Relaxed structures from a DFT study of N on C's site at the Si core of the Lomer edge dislocation in SiC (F-43m)

They can include metastable forms and reference structures, such as a clean host or a free molecule. Learned potentials proposed many of the starting structures, and made any amorphous part.

The defect in the dipole's cell (C279NSi280, net moment 0.9 μB), relaxed in r2SCAN:
560
Lattice="15.3561 -15.482 -1.5404 15.3562 15.482 1.5401 0 0 12.3218" pbc="T T T"
Si 15.313 -13.818 0
C 13.915 -12.65 0
C 16.969 -12.724 0
Si 15.75 -9.396 0.001
Si 18.83 -9.443 0.001
Si 12.738 -9.319 0
Si 9.729 -9.214 0
C 20.432 -8.354 0.001
C 14.275 -8.263 0
C 17.314 -8.305 0.001
C 8.187 -8.197 0
C 11.265 -8.204 0
Si 6.633 -5.167 -0.001
Si 9.744 -5.167 -0.002
Si 12.738 -5.073 0
Si 15.734 -4.989 0.001
Si 18.823 -4.95 0.001
Si 21.966 -4.883 0.001
Si 25.118 -4.883 0
N 8.188 -4.175 -0.001
C 5.194 -4.055 0
C 11.183 -4.055 0
C 14.159 -3.905 0
C 17.214 -3.86 0.001
C 20.34 -3.792 0.001
C 26.748 -3.791 0
C 23.543 -3.694 0.001
Si 7.041 -1.028 0
Si 9.339 -1.029 0
Si 4.175 -0.673 0.001
Si 12.205 -0.673 0
Si 1.123 -0.581 0
Si 15.255 -0.582 0
Si 18.357 -0.518 0.001
Si 28.73 -0.516 0
Si 21.55 -0.369 0.001
Si 25.534 -0.368 0
C 15.066 -14.904 1.541
Si 14.074 -11.563 1.541
Si 17.124 -11.63 1.541
C 18.761 -10.562 1.541
C 15.664 -10.489 1.541
C 12.675 -10.372 1.54
Si 8.188 -7.192 1.539
Si 11.273 -7.183 1.537
Si 14.29 -7.195 1.541
Si 17.328 -7.192 1.541
Si 20.436 -7.203 1.541
Si 23.543 -7.207 1.54
C 6.657 -6.158 1.531
C 9.719 -6.158 1.531
C 12.775 -6.116 1.54
C 15.787 -6.082 1.541
C 18.868 -6.076 1.541
C 21.988 -6.038 1.541
Si 5.242 -3.016 1.546
Si 11.137 -3.016 1.546
Si 14.047 -2.82 1.542
Si 17.1 -2.758 1.542
Si 20.256 -2.666 1.541
Si 26.829 -2.667 1.54
Si 23.54 -2.537 1.541
C 6.775 -2.067 1.523
C 9.603 -2.068 1.523
C 3.931 -1.758 1.54
C 12.447 -1.758 1.54
C 15.468 -1.67 1.54
C 18.563 -1.612 1.541
C 28.527 -1.611 1.54
C 21.773 -1.481 1.541
C 25.315 -1.48 1.541
Si 6.238 1.439 1.54
Si 10.142 1.437 1.54
Si 3.048 1.6 1.541
Si 13.329 1.599 1.54
Si 16.417 1.662 1.54
Si 19.436 1.757 1.541
Si 27.649 1.758 1.54
Si 22.253 2.082 1.541
Si 24.832 2.082 1.541
C 8.186 2.408 1.54
C 4.781 2.653 1.541
C 11.595 2.655 1.539
C 14.762 2.759 1.539
C 17.815 2.832 1.54
C 20.7 3.048 1.541
C 26.385 3.048 1.54
C 23.543 3.321 1.541
Si 6.623 5.945 1.541
Si 9.751 5.944 1.54
Si 12.9 6.038 1.54
Si 15.981 6.085 1.54
Si 18.991 6.162 1.54
Si 22.001 6.268 1.541
C 8.187 7.109 1.54
C 11.298 7.129 1.54
C 14.416 7.178 1.54
C 17.455 7.22 1.54
C 20.465 7.279 1.541
Si 18.995 10.408 1.54
Si 12.908 10.532 1.54
Si 15.998 10.493 1.54
C 14.518 11.623 1.54
C 17.574 11.578 1.54
Si 8.189 -3.166 1.557
Si 15.313 -13.818 3.081
C 16.969 -12.725 3.081
C 13.915 -12.65 3.081
Si 15.75 -9.396 3.081
Si 18.831 -9.443 3.081
Si 12.737 -9.316 3.079
Si 9.728 -9.21 3.08
C 20.433 -8.355 3.081
C 14.275 -8.263 3.08
C 17.314 -8.306 3.081
C 8.187 -8.192 3.079
C 11.264 -8.2 3.077
Si 6.644 -5.159 3.086
Si 9.733 -5.159 3.086
Si 12.743 -5.071 3.083
Si 15.738 -4.989 3.082
Si 18.825 -4.95 3.082
Si 21.966 -4.883 3.081
Si 25.118 -4.883 3.081
C 8.188 -4.181 3.067
C 5.177 -4.059 3.081
C 11.2 -4.059 3.081
C 14.167 -3.906 3.081
C 17.218 -3.861 3.081
C 20.341 -3.792 3.081
C 26.746 -3.791 3.081
C 23.543 -3.694 3.081
Si 7.041 -1.044 3.078
Si 9.339 -1.044 3.078
Si 4.176 -0.675 3.082
Si 12.204 -0.675 3.082
Si 1.123 -0.581 3.081
Si 15.255 -0.582 3.081
Si 18.357 -0.518 3.081
Si 28.73 -0.516 3.081
Si 21.55 -0.369 3.081
Si 25.534 -0.368 3.081
C 5.899 0.368 3.076
C 10.478 0.368 3.075
C 2.799 0.515 3.081
C 13.579 0.515 3.079
C 16.667 0.577 3.08
C 19.761 0.674 3.081
C 27.326 0.675 3.081
C 22.724 1.068 3.081
C 24.362 1.068 3.081
Si 8.187 3.581 3.08
Si 4.909 3.763 3.081
Si 11.466 3.763 3.079
Si 14.606 3.851 3.08
Si 17.655 3.918 3.08
Si 20.607 4.096 3.081
Si 26.478 4.098 3.081
Si 23.542 4.283 3.081
C 6.596 4.781 3.081
C 9.777 4.781 3.08
C 12.969 4.921 3.079
C 16.066 4.994 3.08
C 19.055 5.11 3.08
C 22.013 5.269 3.081
C 25.072 5.269 3.081
Si 11.293 8.279 3.08
Si 14.403 8.289 3.08
Si 17.441 8.286 3.08
Si 20.458 8.299 3.077
C 9.742 9.446 3.081
C 12.863 9.407 3.08
C 15.944 9.401 3.08
C 18.957 9.367 3.08
Si 14.632 12.724 3.081
Si 17.687 12.662 3.082
C 16.267 13.813 3.08
C 15.066 -14.904 4.621
Si 14.074 -11.562 4.62
Si 17.125 -11.631 4.621
C 18.762 -10.564 4.621
C 15.664 -10.489 4.621
C 12.675 -10.37 4.619
Si 8.188 -7.183 4.622
Si 11.275 -7.185 4.621
Si 14.292 -7.196 4.621
Si 17.329 -7.192 4.622
Si 20.437 -7.203 4.621
Si 23.543 -7.207 4.621
C 6.641 -6.174 4.62
C 9.734 -6.174 4.62
C 12.779 -6.118 4.621
C 15.79 -6.083 4.621
C 18.869 -6.076 4.622
C 21.989 -6.038 4.621
Si 8.189 -3.172 4.621
Si 5.246 -3.015 4.623
Si 11.132 -3.015 4.623
Si 14.048 -2.82 4.622
Si 17.101 -2.758 4.622
Si 20.257 -2.666 4.622
Si 26.828 -2.667 4.621
Si 23.54 -2.537 4.621
C 6.772 -2.053 4.618
C 9.606 -2.054 4.618
C 3.929 -1.758 4.621
C 12.449 -1.759 4.621
C 15.469 -1.67 4.621
C 18.563 -1.612 4.622
C 28.527 -1.61 4.621
C 21.773 -1.481 4.622
C 25.315 -1.48 4.621
Si 6.239 1.434 4.62
Si 10.14 1.432 4.619
Si 3.048 1.599 4.621
Si 13.329 1.598 4.62
Si 16.417 1.662 4.621
Si 19.436 1.757 4.621
Si 27.648 1.758 4.621
Si 22.253 2.082 4.622
Si 24.832 2.083 4.621
C 8.186 2.406 4.62
C 4.782 2.651 4.62
C 11.593 2.652 4.618
C 14.762 2.759 4.62
C 17.815 2.832 4.62
C 20.7 3.048 4.621
C 26.385 3.049 4.621
C 23.543 3.321 4.622
Si 6.623 5.944 4.621
Si 9.751 5.943 4.62
Si 12.9 6.038 4.62
Si 15.981 6.085 4.62
Si 18.993 6.165 4.619
Si 22.001 6.272 4.621
C 8.187 7.109 4.621
C 11.298 7.128 4.62
C 14.416 7.178 4.62
C 17.455 7.22 4.62
C 20.466 7.283 4.617
Si 18.991 10.41 4.623
Si 12.906 10.532 4.621
Si 15.995 10.493 4.621
C 14.515 11.623 4.621
C 17.566 11.577 4.621
Si 15.313 -13.818 6.161
C 16.969 -12.724 6.162
C 13.915 -12.649 6.161
Si 15.751 -9.397 6.161
Si 18.831 -9.444 6.161
Si 12.739 -9.318 6.161
Si 9.729 -9.208 6.161
C 20.433 -8.355 6.161
C 14.277 -8.264 6.161
C 17.315 -8.306 6.161
C 8.187 -8.193 6.161
C 11.269 -8.205 6.161
Si 6.647 -5.16 6.161
Si 9.73 -5.16 6.161
Si 12.742 -5.071 6.161
Si 15.738 -4.989 6.162
Si 18.825 -4.95 6.162
Si 21.966 -4.883 6.162
Si 25.118 -4.883 6.161
C 8.188 -4.179 6.161
C 5.177 -4.059 6.161
C 11.199 -4.06 6.161
C 14.168 -3.907 6.161
C 17.218 -3.861 6.162
C 20.341 -3.792 6.162
C 26.746 -3.791 6.161
C 23.543 -3.694 6.161
Si 7.039 -1.039 6.16
Si 9.34 -1.04 6.16
Si 4.176 -0.675 6.161
Si 12.204 -0.675 6.161
Si 1.123 -0.581 6.161
Si 15.255 -0.582 6.161
Si 18.357 -0.517 6.162
Si 28.73 -0.515 6.161
Si 21.55 -0.368 6.162
Si 25.534 -0.367 6.161
C 5.898 0.373 6.161
C 10.479 0.373 6.16
C 2.798 0.516 6.162
C 13.579 0.516 6.16
C 16.667 0.578 6.161
C 19.762 0.674 6.161
C 27.326 0.675 6.161
C 22.724 1.068 6.162
C 24.362 1.068 6.162
Si 8.187 3.579 6.161
Si 4.91 3.76 6.162
Si 11.465 3.76 6.16
Si 14.606 3.851 6.16
Si 17.656 3.919 6.16
Si 20.607 4.098 6.161
Si 26.478 4.099 6.161
Si 23.542 4.285 6.161
C 6.596 4.78 6.161
C 9.777 4.78 6.16
C 12.968 4.92 6.16
C 16.066 4.994 6.16
C 19.055 5.112 6.16
C 22.013 5.271 6.161
C 25.072 5.271 6.161
Si 11.293 8.279 6.161
Si 14.402 8.289 6.16
Si 17.44 8.286 6.161
Si 20.456 8.296 6.162
C 9.742 9.445 6.161
C 12.862 9.407 6.161
C 15.942 9.4 6.161
C 18.953 9.365 6.161
Si 14.631 12.724 6.161
Si 17.686 12.662 6.162
C 16.265 13.813 6.161
C 15.066 -14.904 7.702
Si 14.074 -11.562 7.702
Si 17.124 -11.63 7.702
C 18.761 -10.562 7.702
C 15.664 -10.488 7.702
C 12.675 -10.37 7.703
Si 8.188 -7.184 7.7
Si 11.275 -7.185 7.701
Si 14.292 -7.196 7.701
Si 17.329 -7.192 7.702
Si 20.437 -7.203 7.702
Si 23.543 -7.207 7.701
C 6.641 -6.174 7.702
C 9.734 -6.175 7.702
C 12.779 -6.118 7.701
C 15.79 -6.083 7.702
C 18.869 -6.076 7.702
C 21.989 -6.038 7.702
Si 8.189 -3.172 7.7
Si 5.246 -3.015 7.699
Si 11.132 -3.015 7.699
Si 14.048 -2.82 7.701
Si 17.101 -2.758 7.702
Si 20.257 -2.666 7.702
Si 26.828 -2.667 7.701
Si 23.54 -2.537 7.702
C 6.772 -2.053 7.703
C 9.606 -2.054 7.703
C 3.929 -1.758 7.701
C 12.449 -1.759 7.701
C 15.469 -1.67 7.701
C 18.563 -1.612 7.702
C 28.527 -1.61 7.701
C 21.773 -1.481 7.702
C 25.315 -1.48 7.702
Si 6.24 1.434 7.702
Si 10.14 1.432 7.702
Si 3.048 1.599 7.702
Si 13.329 1.598 7.7
Si 16.417 1.663 7.701
Si 19.436 1.758 7.702
Si 27.648 1.759 7.701
Si 22.253 2.083 7.702
Si 24.832 2.084 7.702
C 8.186 2.405 7.702
C 4.782 2.651 7.703
C 11.593 2.652 7.701
C 14.762 2.759 7.701
C 17.815 2.834 7.701
C 20.7 3.049 7.702
C 26.385 3.05 7.701
C 23.543 3.322 7.702
Si 6.623 5.944 7.701
Si 9.751 5.943 7.701
Si 12.899 6.038 7.7
Si 15.98 6.084 7.701
Si 18.991 6.163 7.701
Si 22.001 6.274 7.701
C 8.187 7.109 7.701
C 11.297 7.128 7.701
C 14.415 7.178 7.7
C 17.453 7.219 7.701
C 20.461 7.277 7.701
Si 18.992 10.411 7.701
Si 12.906 10.532 7.701
Si 15.994 10.493 7.701
C 14.514 11.623 7.701
C 17.565 11.576 7.701
Si 15.313 -13.818 9.242
C 16.969 -12.724 9.242
C 13.915 -12.65 9.242
Si 15.75 -9.396 9.242
Si 18.831 -9.443 9.242
Si 12.737 -9.316 9.244
Si 9.728 -9.21 9.242
C 20.432 -8.355 9.242
C 14.275 -8.263 9.242
C 17.314 -8.305 9.242
C 8.187 -8.193 9.243
C 11.264 -8.2 9.246
Si 6.643 -5.16 9.236
Si 9.734 -5.159 9.235
Si 12.743 -5.071 9.239
Si 15.738 -4.989 9.242
Si 18.825 -4.95 9.242
Si 21.966 -4.883 9.242
Si 25.118 -4.883 9.241
C 5.177 -4.059 9.241
C 11.2 -4.059 9.241
C 14.167 -3.906 9.242
C 17.218 -3.861 9.242
C 20.341 -3.792 9.242
C 26.746 -3.791 9.241
C 23.543 -3.694 9.242
Si 7.04 -1.044 9.243
Si 9.339 -1.044 9.243
Si 4.175 -0.675 9.24
Si 12.204 -0.675 9.24
Si 1.123 -0.581 9.241
Si 15.255 -0.582 9.241
Si 18.357 -0.518 9.242
Si 28.73 -0.516 9.241
Si 21.55 -0.369 9.242
Si 25.534 -0.367 9.242
C 5.9 0.368 9.247
C 10.477 0.368 9.246
C 2.799 0.515 9.242
C 13.579 0.515 9.241
C 16.667 0.578 9.241
C 19.761 0.674 9.241
C 27.326 0.675 9.242
C 22.724 1.068 9.242
C 24.362 1.068 9.242
Si 8.187 3.581 9.241
Si 4.909 3.762 9.242
Si 11.466 3.763 9.24
Si 14.606 3.851 9.241
Si 17.656 3.919 9.242
Si 20.607 4.098 9.242
Si 26.478 4.099 9.242
Si 23.542 4.285 9.242
C 6.596 4.781 9.242
C 9.777 4.781 9.241
C 12.969 4.921 9.24
C 16.066 4.995 9.241
C 19.055 5.112 9.243
C 22.013 5.271 9.242
C 25.073 5.271 9.242
Si 11.293 8.279 9.241
Si 14.402 8.289 9.241
Si 17.44 8.286 9.241
Si 20.456 8.296 9.241
C 9.742 9.445 9.241
C 12.862 9.407 9.241
C 15.942 9.4 9.241
C 18.953 9.365 9.242
Si 14.631 12.724 9.241
Si 17.686 12.662 9.241
C 16.265 13.813 9.242
C 8.188 -4.182 9.254
C 15.066 -14.904 10.782
Si 14.074 -11.563 10.782
Si 17.124 -11.63 10.782
C 18.76 -10.562 10.782
C 15.664 -10.489 10.782
C 12.675 -10.372 10.782
Si 8.188 -7.192 10.782
Si 11.274 -7.183 10.786
Si 14.29 -7.195 10.782
Si 17.328 -7.192 10.782
Si 20.436 -7.203 10.782
Si 23.543 -7.207 10.782
C 6.656 -6.159 10.79
C 9.719 -6.159 10.79
C 12.775 -6.116 10.782
C 15.787 -6.082 10.782
C 18.868 -6.076 10.782
C 21.988 -6.038 10.782
Si 8.189 -3.165 10.763
Si 5.242 -3.016 10.777
Si 11.137 -3.016 10.776
Si 14.047 -2.82 10.781
Si 17.1 -2.758 10.782
Si 20.256 -2.666 10.783
Si 26.829 -2.667 10.781
Si 23.54 -2.537 10.782
C 6.775 -2.067 10.799
C 9.603 -2.067 10.799
C 3.931 -1.758 10.782
C 12.447 -1.758 10.782
C 15.468 -1.67 10.782
C 18.563 -1.612 10.782
C 28.527 -1.611 10.782
C 21.773 -1.481 10.782
C 25.315 -1.48 10.782
Si 6.238 1.439 10.782
Si 10.142 1.437 10.781
Si 3.048 1.6 10.782
Si 13.329 1.599 10.781
Si 16.417 1.662 10.782
Si 19.436 1.757 10.782
Si 27.649 1.758 10.782
Si 22.253 2.083 10.782
Si 24.832 2.083 10.782
C 8.186 2.408 10.782
C 4.781 2.653 10.782
C 11.595 2.654 10.78
C 14.762 2.759 10.781
C 17.815 2.832 10.781
C 20.7 3.048 10.782
C 26.385 3.049 10.781
C 23.543 3.321 10.782
Si 6.623 5.945 10.782
Si 9.751 5.944 10.781
Si 12.9 6.038 10.781
Si 15.981 6.085 10.781
Si 18.993 6.165 10.784
Si 22.001 6.272 10.782
C 8.187 7.109 10.782
C 11.298 7.129 10.781
C 14.416 7.178 10.781
C 17.455 7.22 10.782
C 20.466 7.282 10.786
Si 18.99 10.41 10.78
Si 12.906 10.532 10.781
Si 15.995 10.493 10.781
C 14.515 11.623 10.782
C 17.566 11.577 10.782
C 5.896 0.375 12.322
C 10.482 0.375 12.321
C 2.798 0.516 12.322
C 13.579 0.516 12.321
C 16.667 0.578 12.322
C 19.761 0.674 12.322
C 27.326 0.675 12.322
C 22.724 1.068 12.322
C 24.362 1.068 12.322
Si 8.187 3.582 12.322
Si 4.909 3.763 12.323
Si 11.466 3.763 12.321
Si 14.606 3.852 12.321
Si 17.655 3.918 12.322
Si 20.607 4.096 12.322
Si 26.478 4.098 12.322
Si 23.542 4.283 12.322
C 6.596 4.782 12.322
C 9.777 4.782 12.321
C 12.97 4.921 12.321
C 16.066 4.995 12.321
C 19.055 5.11 12.323
C 22.013 5.269 12.322
C 25.073 5.269 12.322
Si 11.293 8.279 12.322
Si 14.403 8.289 12.321
Si 17.441 8.286 12.322
Si 20.458 8.299 12.326
C 9.742 9.446 12.322
C 12.863 9.408 12.322
C 15.944 9.401 12.322
C 18.956 9.367 12.322
Si 14.632 12.724 12.322
Si 17.687 12.662 12.32
C 16.267 13.813 12.322
